Relaxed structures from a DFT study of the Ga vacancy at the threading screw (c-type) dislocation in GaN (P63mc)

They can include metastable forms and reference structures, such as a clean host or a free molecule. Learned potentials proposed many of the starting structures, and made any amorphous part.

The defect in the dipole's cell (Ga335N336, charge -3), relaxed in r2SCAN:
671
Lattice="17.5781 -19.2567 2.5678 20.6375 19.2567 -2.5087 0 0 10.3674" pbc="T T T"
N 15.378 13.301 -1.385
N 16.966 10.538 -1.332
N 23.313 10.564 -1.298
N 24.897 13.327 -1.288
N 20.139 10.555 -1.236
N 18.545 13.313 -1.182
N 21.722 13.323 -1.155
N 23.293 16.089 -0.987
Ga 13.744 8.7 -0.912
Ga 26.527 8.728 -0.884
N 20.115 16.081 -0.943
Ga 15.342 11.453 -0.793
Ga 15.34 5.952 -0.652
Ga 24.924 5.989 -0.671
Ga 16.938 8.705 -0.676
Ga 23.332 8.729 -0.661
Ga 24.93 11.476 -0.728
Ga 20.135 8.72 -0.591
Ga 18.534 11.461 -0.612
Ga 21.733 11.471 -0.591
Ga 16.93 14.209 -0.566
Ga 18.539 5.966 -0.502
Ga 21.732 5.981 -0.504
Ga 20.127 14.213 -0.454
Ga 23.325 14.222 -0.505
N 4.253 3.233 -0.254
Ga 16.95 3.215 -0.32
Ga 20.141 3.227 -0.27
Ga 23.323 3.247 -0.335
Ga 18.515 16.956 -0.235
Ga 21.706 16.966 -0.222
Ga 12.197 0.461 0.026
Ga 15.384 0.466 -0.003
Ga 18.565 0.469 0.01
Ga 21.734 0.483 0.022
Ga 24.876 0.519 0.002
N 32.805 3.204 0.003
N 7.498 3.229 0.059
N 9.264 0.389 0.237
Ga 2.631 2.297 0.229
Ga 23.378 -2.265 0.39
Ga 5.827 2.291 0.353
Ga 34.46 2.261 0.385
N 28.25 -3.169 0.493
Ga 13.829 -2.288 0.485
N 9.054 5.952 0.501
N 31.225 5.96 0.473
Ga 26.558 -2.242 0.627
N 29.58 3.205 0.645
Ga 31.255 2.241 0.651
N 10.621 8.706 0.697
N 29.654 8.727 0.735
Ga 24.967 -5.024 0.783
N 8.949 -3.15 0.778
N 10.737 3.217 0.811
Ga 32.877 5.02 0.848
N 7.431 -5.928 0.921
Ga 12.258 -5.035 0.903
Ga 10.641 -2.253 0.941
Ga 9.047 2.388 0.876
Ga 7.387 5.039 0.87
N 28.065 5.963 0.932
N 12.221 5.948 0.975
N 13.792 8.7 1.044
Ga 10.66 -7.777 1.138
Ga 26.558 -7.785 1.081
Ga 8.975 7.785 1.148
N 26.487 8.73 1.072
Ga 28.141 -5.003 1.192
N 31.376 -3.169 1.154
N 15.391 11.441 1.16
N 24.9 11.494 1.228
N 5.816 -3.169 1.318
N 26.496 3.178 1.346
Ga 29.718 5.018 1.312
N 15.37 5.925 1.305
N 24.904 5.958 1.284
N 16.963 8.69 1.278
N 23.314 8.722 1.293
N 18.553 11.465 1.342
Ga 9.074 -4.991 1.362
N 13.798 3.143 1.443
Ga 10.575 5.029 1.392
N 20.138 8.709 1.363
N 21.726 11.48 1.363
N 16.975 14.222 1.388
N 23.31 14.249 1.45
Ga 7.485 -7.774 1.499
Ga 29.732 -7.79 1.45
N 34.516 -3.173 1.524
Ga 29.727 -2.207 1.542
N 18.551 5.939 1.454
N 21.73 5.953 1.45
Ga 12.155 7.79 1.54
Ga 28.123 7.802 1.546
N 20.138 14.233 1.499
N 16.97 3.173 1.637
N 23.332 3.19 1.622
Ga 31.32 -5.037 1.69
N 7.165 -0.38 1.664
N 28.246 0.36 1.728
N 20.152 3.187 1.686
Ga 13.749 10.538 1.652
Ga 26.53 10.565 1.719
N 18.546 16.987 1.718
N 21.714 16.996 1.733
Ga 5.883 -5.034 1.787
N 4.165 -0.396 1.807
Ga 28.129 2.296 1.845
Ga 26.534 5.058 1.82
Ga 15.341 7.785 1.845
Ga 15.365 13.256 1.846
Ga 7.405 -2.259 1.889
N 1.023 -0.415 1.855
N 32.872 -0.382 1.874
N 36.065 -0.417 1.925
Ga 13.745 5.03 1.873
Ga 24.935 7.812 1.853
Ga 16.947 10.528 1.899
Ga 23.337 10.561 1.932
Ga 24.934 13.318 1.94
N 12.248 0.296 1.981
N 15.411 0.402 1.953
N 18.587 0.427 1.966
N 21.774 0.434 1.979
N 24.978 0.422 1.966
Ga 18.542 7.793 2.004
Ga 21.739 7.807 2.008
Ga 20.14 10.549 1.994
Ga 18.541 13.288 2.046
N 29.534 -0.285 2.056
Ga 12.226 2.223 2.058
Ga 16.946 5.044 2.104
Ga 23.338 5.063 2.091
Ga 21.736 13.303 2.074
N 18.61 -16.029 2.243
Ga 4.253 -2.28 2.189
Ga 32.897 -2.297 2.158
N 2.62 2.346 2.184
Ga 20.144 5.053 2.17
Ga 23.325 16.058 2.239
N 15.392 -16.041 2.303
N 17.015 -2.33 2.278
N 20.209 -2.318 2.263
N 23.418 -2.312 2.349
Ga 8.807 0.342 2.31
Ga 15.378 2.288 2.323
Ga 24.94 2.318 2.291
N 34.438 2.331 2.344
N 5.81 2.371 2.302
Ga 20.128 16.043 2.285
N 13.832 -2.355 2.437
Ga 18.561 2.3 2.403
Ga 21.749 2.31 2.404
N 16.995 -13.304 2.483
N 20.217 -13.296 2.49
N 18.612 -5.066 2.466
N 21.822 -5.052 2.522
N 13.783 -13.3 2.646
N 18.607 -10.581 2.585
N 16.98 -7.803 2.615
N 20.242 -7.795 2.6
N 15.409 -5.073 2.571
N 26.648 -2.335 2.606
Ga 2.602 0.467 2.589
Ga 5.721 0.472 2.584
N 31.228 2.414 2.64
N 23.43 -13.291 2.683
N 15.392 -10.56 2.654
N 21.824 -10.55 2.654
N 23.428 -7.796 2.737
N 25.013 -5.046 2.741
Ga 17.004 -0.459 2.703
Ga 20.179 -0.45 2.708
Ga 23.368 -0.432 2.739
Ga 34.479 0.438 2.692
Ga 31.361 0.537 2.693
Ga 37.656 0.457 2.668
Ga 17.018 -16.967 2.799
N 13.798 -7.816 2.776
Ga 13.845 -0.461 2.757
Ga 26.574 -0.426 2.763
N 8.966 2.267 2.831
N 7.428 5.055 2.823
N 32.841 5.067 2.803
N 12.193 -10.543 2.902
N 25.021 -10.549 2.909
N 12.231 -5.093 2.858
N 10.681 -2.424 2.901
Ga 18.607 -14.205 3.05
N 26.608 -7.795 3.037
Ga 18.615 -3.218 2.975
Ga 21.8 -3.198 3.016
Ga 4.204 3.218 2.973
Ga 15.423 -14.221 3.118
Ga 21.788 -14.21 3.14
N 10.604 -7.774 3.095
Ga 15.445 -3.221 3.066
Ga 10.718 -0.539 3.11
N 9.038 7.766 3.105
Ga 17.023 -11.464 3.216
Ga 20.194 -11.456 3.219
Ga 18.613 -8.715 3.188
Ga 17.028 -5.978 3.191
Ga 20.207 -5.966 3.168
N 28.202 -5.06 3.151
Ga 24.996 -3.17 3.195
Ga 32.874 3.195 3.225
Ga 15.439 -8.721 3.323
Ga 21.788 -8.704 3.304
Ga 23.378 -5.949 3.308
N 9.012 -4.995 3.324
Ga 7.377 3.181 3.271
N 29.63 5.028 3.273
Ga 13.841 -11.465 3.377
Ga 23.37 -11.457 3.392
N 29.787 -7.797 3.407
Ga 13.866 -5.985 3.379
Ga 12.309 -3.248 3.365
N 10.629 4.972 3.354
Ga 24.962 -8.706 3.534
N 7.433 -7.757 3.457
N 29.929 -2.485 3.485
N 12.206 7.755 3.498
N 28.067 7.794 3.503
Ga 12.253 -8.706 3.565
Ga 26.547 -5.951 3.608
N 31.414 -5.09 3.639
N 13.791 10.531 3.608
Ga 10.66 -11.467 3.678
Ga 10.667 -5.939 3.725
N 5.847 -4.985 3.745
Ga 28.186 -3.233 3.716
Ga 8.974 5.929 3.725
Ga 31.295 5.943 3.698
N 26.488 10.563 3.674
N 7.433 -2.179 3.849
N 27.954 2.254 3.8
N 13.796 4.991 3.83
N 26.461 5.045 3.774
N 15.377 7.768 3.801
N 24.896 7.805 3.807
N 15.378 13.301 3.799
Ga 9.073 -8.697 3.901
Ga 28.14 -8.711 3.871
Ga 29.63 3.209 3.882
Ga 10.565 8.7 3.924
N 16.966 10.538 3.852
N 20.139 10.555 3.948
N 23.313 10.564 3.886
N 24.897 13.327 3.896
Ga 29.74 -5.968 4.039
Ga 9.088 -3.171 3.982
N 12.241 2.182 4.003
Ga 10.563 3.14 4.002
N 23.305 5.046 4.044
N 18.553 7.785 3.957
N 21.725 7.8 3.961
Ga 29.711 8.717 3.962
N 18.545 13.313 4.001
N 21.722 13.323 4.029
Ga 7.487 -5.933 4.148
N 32.983 -2.275 4.105
N 4.257 -2.239 4.145
Ga 29.723 -0.706 4.132
N 16.966 5.019 4.058
N 20.139 5.035 4.123
N 24.873 2.291 4.242
Ga 12.149 5.934 4.202
Ga 28.112 5.971 4.161
N 20.115 16.081 4.241
N 23.294 16.09 4.196
N 15.381 2.255 4.276
Ga 13.744 8.7 4.272
Ga 26.527 8.728 4.299
Ga 31.385 -3.309 4.404
N 18.558 2.274 4.357
N 21.727 2.285 4.357
Ga 15.341 11.453 4.39
Ga 5.902 -3.178 4.542
N 2.646 0.494 4.541
N 5.855 0.524 4.516
Ga 15.34 5.952 4.531
Ga 24.924 5.989 4.512
Ga 16.938 8.705 4.507
Ga 23.332 8.729 4.523
Ga 24.931 11.475 4.456
N 31.303 0.4 4.648
N 34.487 0.468 4.645
N 37.671 0.483 4.622
Ga 26.506 3.257 4.573
Ga 20.135 8.72 4.593
Ga 18.534 11.461 4.572
Ga 21.733 11.471 4.593
Ga 16.93 14.209 4.617
N 13.775 -0.504 4.713
N 16.975 -0.482 4.657
N 20.159 -0.473 4.66
N 23.315 -0.469 4.691
N 26.399 -0.474 4.722
Ga 13.74 3.201 4.665
Ga 18.539 5.966 4.682
Ga 21.732 5.981 4.679
Ga 20.127 14.214 4.729
Ga 23.325 14.222 4.678
N 17.005 -16.923 4.756
Ga 34.521 -3.23 4.75
Ga 23.323 3.246 4.848
N 18.601 -3.217 4.928
Ga 7.511 -0.407 4.903
Ga 28.006 0.51 4.931
N 4.262 3.221 4.928
Ga 16.95 3.214 4.863
Ga 20.141 3.226 4.914
Ga 18.515 16.957 4.948
N 18.605 -14.176 5.003
N 15.391 -3.232 5.021
N 21.81 -3.217 4.971
Ga 4.26 -0.447 5.04
Ga 21.706 16.966 4.962
N 15.398 -14.192 5.071
N 21.807 -14.175 5.091
N 18.612 -8.71 5.15
N 17.009 -5.96 5.13
N 20.213 -5.953 5.107
Ga 1.058 -0.457 5.083
Ga 32.888 -0.509 5.086
Ga 36.086 -0.473 5.15
N 10.466 -0.41 5.091
N 16.986 -11.453 5.153
N 20.229 -11.446 5.156
N 21.835 -8.723 5.238
N 25.02 -3.215 5.155
Ga 12.198 0.458 5.21
Ga 15.384 0.464 5.181
Ga 18.566 0.467 5.193
Ga 21.734 0.482 5.206
Ga 24.876 0.517 5.186
N 7.502 3.226 5.243
N 32.802 3.2 5.187
N 13.791 -11.457 5.33
N 23.425 -11.457 5.345
N 15.388 -8.728 5.257
N 13.8 -5.972 5.334
N 23.42 -5.966 5.264
N 12.168 -3.212 5.329
N 9.267 0.386 5.422
Ga 2.633 2.299 5.411
Ga 15.416 -16.057 5.529
Ga 18.603 -16.035 5.476
N 12.195 -8.708 5.518
N 25.023 -8.718 5.488
Ga 17.009 -2.297 5.508
Ga 20.193 -2.29 5.491
Ga 5.832 2.284 5.537
N 10.601 -11.47 5.634
N 26.622 -5.956 5.568
Ga 23.375 -2.27 5.574
Ga 34.455 2.255 5.568
Ga 17.013 -13.281 5.734
Ga 20.194 -13.272 5.742
N 10.592 -5.94 5.684
Ga 18.612 -5.058 5.708
N 28.25 -3.17 5.677
Ga 13.833 -2.295 5.669
N 9.059 5.95 5.685
N 31.22 5.957 5.656
N 28.202 -8.727 5.828
Ga 15.449 -5.065 5.826
Ga 21.778 -5.05 5.775
Ga 26.556 -2.245 5.812
Ga 31.253 2.238 5.835
N 29.578 3.204 5.83
Ga 13.837 -13.302 5.873
Ga 23.372 -13.298 5.911
Ga 15.435 -10.548 5.9
Ga 18.608 -10.527 5.855
Ga 21.783 -10.539 5.899
N 9.018 -8.703 5.856
Ga 17.04 -7.819 5.887
Ga 20.187 -7.811 5.87
N 10.625 8.706 5.881
N 29.65 8.727 5.919
Ga 13.865 -7.811 6.032
Ga 23.361 -7.8 5.992
N 29.791 -5.953 5.996
Ga 24.963 -5.029 5.971
N 8.95 -3.152 5.962
N 10.739 3.218 5.995
Ga 32.872 5.017 6.031
Ga 24.969 -10.551 6.138
Ga 12.248 -10.548 6.13
N 7.432 -5.929 6.105
Ga 12.262 -5.04 6.091
Ga 10.643 -2.256 6.125
Ga 9.05 2.386 6.06
Ga 7.391 5.037 6.054
N 28.063 5.963 6.116
N 12.222 5.948 6.159
N 13.793 8.7 6.228
Ga 10.665 -7.779 6.323
Ga 26.555 -7.787 6.265
N 31.375 -3.168 6.337
Ga 8.978 7.783 6.331
N 26.485 8.73 6.255
N 15.393 11.442 6.343
Ga 28.14 -5.004 6.377
N 24.898 11.495 6.411
Ga 9.076 -4.993 6.547
N 5.817 -3.169 6.502
N 26.497 3.18 6.529
Ga 29.716 5.017 6.497
N 15.371 5.927 6.488
N 24.904 5.959 6.468
N 16.964 8.691 6.461
N 20.138 8.71 6.547
N 23.314 8.723 6.477
N 18.553 11.465 6.525
N 21.726 11.48 6.546
Ga 29.731 -7.791 6.634
N 13.798 3.146 6.626
Ga 10.577 5.029 6.576
N 18.551 5.94 6.637
N 21.73 5.954 6.634
N 16.976 14.223 6.571
N 23.31 14.249 6.633
Ga 7.487 -7.774 6.683
N 34.516 -3.172 6.708
Ga 29.726 -2.205 6.726
Ga 12.157 7.79 6.723
Ga 28.12 7.802 6.73
N 20.138 14.234 6.683
N 7.165 -0.379 6.848
N 16.97 3.175 6.82
N 23.333 3.192 6.805
Ga 13.752 10.539 6.836
Ga 31.319 -5.037 6.873
N 28.248 0.36 6.913
N 20.152 3.189 6.87
Ga 26.527 10.566 6.903
N 18.547 16.989 6.902
N 21.714 16.997 6.916
Ga 5.884 -5.034 6.97
N 1.023 -0.414 7.039
N 4.166 -0.396 6.99
Ga 28.128 2.296 7.029
Ga 26.533 5.059 7.004
Ga 15.342 7.786 7.029
Ga 24.934 7.813 7.036
Ga 15.365 13.256 7.03
Ga 7.405 -2.259 7.073
N 32.871 -0.381 7.058
N 36.064 -0.416 7.109
N 15.41 0.407 7.136
N 18.587 0.433 7.149
N 24.981 0.428 7.148
Ga 13.747 5.032 7.056
Ga 16.948 10.529 7.082
Ga 23.336 10.561 7.115
Ga 24.933 13.318 7.123
N 29.534 -0.285 7.242
N 12.245 0.303 7.163
N 21.775 0.439 7.162
Ga 12.223 2.227 7.239
Ga 18.543 7.794 7.188
Ga 21.739 7.808 7.191
Ga 20.14 10.549 7.178
Ga 18.541 13.289 7.23
Ga 32.896 -2.296 7.342
Ga 16.946 5.045 7.287
Ga 23.338 5.064 7.274
Ga 21.735 13.303 7.257
N 18.61 -16.031 7.429
Ga 4.254 -2.28 7.373
N 20.209 -2.308 7.445
N 2.622 2.347 7.368
Ga 20.144 5.055 7.353
Ga 23.325 16.058 7.423
N 15.383 -16.053 7.484
N 17.015 -2.32 7.461
N 23.425 -2.298 7.53
Ga 8.807 0.342 7.495
Ga 15.377 2.292 7.506
Ga 24.941 2.321 7.474
N 34.438 2.332 7.528
N 5.811 2.372 7.487
Ga 20.128 16.043 7.468
N 13.826 -2.341 7.618
Ga 18.561 2.303 7.586
Ga 21.749 2.313 7.587
N 16.969 -13.329 7.676
N 20.242 -13.32 7.685
N 18.605 -10.74 7.695
N 16.835 -7.727 7.724
N 20.392 -7.713 7.706
N 18.613 -5.056 7.655
N 21.832 -5.015 7.717
N 13.774 -13.305 7.83
N 15.383 -10.565 7.848
N 21.833 -10.553 7.849
N 15.401 -5.037 7.767
N 26.65 -2.332 7.79
Ga 2.603 0.467 7.771
Ga 5.72 0.473 7.769
N 31.227 2.416 7.825
N 23.439 -13.296 7.868
N 23.463 -7.804 7.938
N 25.017 -5.043 7.925
Ga 13.841 -0.452 7.938
Ga 17.005 -0.453 7.885
Ga 20.179 -0.445 7.89
Ga 23.371 -0.423 7.921
Ga 26.574 -0.424 7.946
Ga 34.479 0.439 7.876
Ga 31.361 0.539 7.879
Ga 37.656 0.457 7.85
Ga 17.017 -16.964 7.981
N 13.766 -7.826 7.976
N 12.228 -5.091 8.042
N 8.966 2.27 8.015
N 7.428 5.058 8.008
N 32.841 5.07 7.987
N 25.03 -10.554 8.094
N 12.184 -10.548 8.086
N 10.68 -2.422 8.086
Ga 18.607 -14.186 8.222
N 26.623 -7.796 8.221
Ga 15.441 -3.205 8.249
Ga 18.615 -3.217 8.156
Ga 21.805 -3.181 8.199
Ga 4.204 3.218 8.156
Ga 15.413 -14.231 8.302
Ga 21.797 -14.219 8.324
N 10.59 -7.774 8.279
Ga 20.197 -6.002 8.341
N 28.204 -5.059 8.336
Ga 10.718 -0.537 8.293
N 9.038 7.767 8.29
Ga 17.05 -11.428 8.391
Ga 20.165 -11.417 8.393
Ga 17.039 -6.018 8.362
Ga 24.995 -3.169 8.376
Ga 32.874 3.197 8.408
Ga 15.477 -8.709 8.492
Ga 21.751 -8.691 8.474
Ga 13.875 -5.99 8.547
Ga 23.37 -5.953 8.477
N 9.01 -4.994 8.508
Ga 12.31 -3.247 8.546
Ga 7.377 3.183 8.454
N 10.629 4.973 8.538
N 29.629 5.029 8.457
Ga 13.839 -11.465 8.557
Ga 23.371 -11.457 8.572
N 7.427 -7.756 8.641
N 29.792 -7.797 8.591
Ga 12.238 -8.708 8.746
Ga 24.976 -8.709 8.716
N 29.931 -2.484 8.67
N 12.206 7.755 8.682
N 28.066 7.794 8.687
Ga 26.548 -5.952 8.79
N 31.416 -5.089 8.822
N 13.792 10.531 8.792
Ga 10.656 -11.47 8.861
Ga 10.667 -5.939 8.906
N 5.846 -4.984 8.929
Ga 28.187 -3.233 8.899
Ga 8.974 5.93 8.909
Ga 31.294 5.944 8.882
N 26.487 10.563 8.859
N 7.432 -2.177 9.033
N 27.954 2.254 8.983
N 13.796 4.992 9.014
N 26.461 5.046 8.959
N 15.377 7.769 8.985
N 24.896 7.805 8.991
Ga 9.066 -8.697 9.085
Ga 28.148 -8.711 9.055
Ga 29.631 3.209 9.064
N 18.553 7.785 9.141
N 21.725 7.8 9.144
Ga 10.565 8.701 9.107
Ga 29.71 8.717 9.145
Ga 29.742 -5.968 9.222
Ga 9.087 -3.169 9.165
N 12.241 2.184 9.186
Ga 10.562 3.141 9.186
N 16.966 5.02 9.242
N 23.305 5.047 9.228
Ga 7.485 -5.932 9.331
N 32.985 -2.272 9.29
N 4.257 -2.238 9.329
Ga 29.725 -0.706 9.317
N 20.139 5.036 9.307
Ga 28.112 5.972 9.344
N 24.873 2.292 9.425
Ga 12.149 5.934 9.386
N 15.381 2.256 9.46
N 18.557 2.276 9.541
N 21.727 2.286 9.54
Ga 31.387 -3.307 9.588
Ga 5.901 -3.177 9.726
N 2.646 0.496 9.725
N 5.852 0.529 9.701
N 16.976 -0.479 9.841
N 20.158 -0.47 9.844
N 31.307 0.403 9.833
N 34.491 0.473 9.83
N 37.671 0.485 9.805
Ga 13.74 3.202 9.849
Ga 26.506 3.257 9.756
N 17.003 -16.923 9.939
Ga 34.521 -3.229 9.934
N 13.773 -0.499 9.896
N 23.316 -0.465 9.875
N 26.4 -0.471 9.906
N 18.6 -3.214 10.112
Ga 7.509 -0.405 10.087
Ga 28.008 0.509 10.116
N 18.604 -14.178 10.183
N 15.388 -3.217 10.208
N 21.811 -3.204 10.158
Ga 4.259 -0.447 10.224
N 15.394 -14.193 10.259
N 21.812 -14.175 10.279
N 16.998 -5.952 10.325
N 20.22 -5.946 10.304
N 25.021 -3.211 10.339
Ga 1.058 -0.457 10.267
Ga 32.892 -0.507 10.27
Ga 36.087 -0.473 10.334
N 10.465 -0.406 10.275
N 16.995 -11.451 10.353
N 20.219 -11.444 10.355
N 21.832 -8.702 10.438
N 23.426 -5.957 10.441
N 13.793 -11.451 10.513
N 23.422 -11.451 10.528
N 15.388 -8.707 10.457
N 18.608 -8.695 10.532
N 13.791 -5.962 10.51
N 12.166 -3.206 10.511
Ga 15.416 -16.057 10.713
Ga 18.602 -16.035 10.652
N 12.186 -8.707 10.704
N 25.03 -8.717 10.674
Ga 17.01 -2.293 10.69
Ga 20.191 -2.286 10.673
N 10.601 -11.469 10.819
N 26.624 -5.954 10.751
Ga 17.013 -13.285 10.893
Ga 20.193 -13.275 10.9
N 10.59 -5.938 10.868
Ga 18.61 -5.057 10.877
Ga 21.786 -5.038 10.932
Ga 18.607 -10.491 10.954
N 9.015 -8.702 11.041
N 28.204 -8.726 11.013
Ga 17.053 -7.813 10.988
Ga 20.166 -7.809 10.971
Ga 15.437 -5.051 10.982
Ga 13.836 -13.298 11.055
Ga 23.373 -13.293 11.093
Ga 15.437 -10.538 11.068
Ga 21.779 -10.53 11.067
Ga 23.375 -7.79 11.148
Ga 13.848 -7.8 11.188
N 29.792 -5.953 11.18
Ga 12.248 -10.547 11.312
Ga 24.969 -10.55 11.32
